Computed properties of LaHfPO6 (P312)

LaHfPO6 was built from LaHfSbO6 (P312; itself a constructed crystal) by replacing Sb by P.

Method
r2SCAN: meta-GGA DFT (VASP), gave the structure
HSE06: hybrid DFT (VASP), relaxed for itself
PBEsol: plane-wave DFT (VASP), relaxed for itself

Computing times, on virtual CPUs of a shared Intel Xeon server
Method | k-points | One run
r2SCAN (VASP) | 5×5×5 | not given
PBEsol (VASP) | 5×5×5 | not given
SCAN (GPAW) | 5×5×5 | 27 min on 2 CPUs
HSE12s (VASP) | 3×3×3 | not given
HSE06 (VASP) | 3×3×3 | not given
RPA@r2SCAN (VASP) | n/a | not given
One run is the wall time to compute the 9-atom cell from scratch, at fixed geometry with those k-points, plus any analysis of its bands, orbitals and charges, which differs between methods. Semilocal runs correct the energies, forces and stresses of HSE12s (VASP) and HSE06 (VASP) for a coarse k-mesh, and a single run's time leaves them out. The RPA's time for a cell covers about twenty starts of its program, on the primitive cell and several k-meshes, which count as one run.

The formation energy's elemental references include orthorhombic P. The HSE06 k-mesh is coarse, which can put its gap about 0.05 eV off. A review of the runs doubts the band gap and harmonic-mean electron mass from mTASK (VASP), as the run may have ended in a false, metastable or unconverged electronic or spin state.

Structure
data_LaHfPO6
_symmetry_space_group_name_H-M 'P312'
_symmetry_Int_Tables_number 149
_cell_length_a 5.081
_cell_length_b 5.081
_cell_length_c 5.073
_cell_angle_alpha 90
_cell_angle_beta 90
_cell_angle_gamma 120
loop_
_atom_site_label
_atom_site_fract_x
_atom_site_fract_y
_atom_site_fract_z
O1 0.3988 0.0484 0.3025
P1 0.6667 0.3333 0.5
La1 0 0 0
Hf1 0.3333 0.6667 0.5

La has 6 O at 2.45 Å; Hf has 6 O at 2.06 Å; P has 6 O at 1.73 Å.

Properties
Property | r2SCAN | HSE06 | PBEsol
Band gap (eV) | 3.90 | 5.08 | 3.31
Formation energy (eV/atom) | −3.180 | −3.071 | −3.018
Volume per atom (Å³) | 12.60 | 12.53 | 12.49
Mean static permittivity | n/a | n/a | 19.1
Bulk modulus (GPa) | 166 | n/a | 163
Harmonic-mean electron mass (m_e) | 0.659 | 0.613 | 0.629

In r2SCAN the gap is direct; the valence edge is mainly O p. mTASK in the program VASP has no result, as it failed a test of convergence.

Stability
At 0 K, PBEsol finds no imaginary vibration at the zone centre. The RPA's numerical error is about 5 meV per atom in a crystal with a clear gap and 15 in one without, or at times three times that, so it doesn't resolve smaller differences. In RPA@r2SCAN (VASP), at the r2SCAN geometry, this crystal's formation energy from the elements is −3.055 eV/atom.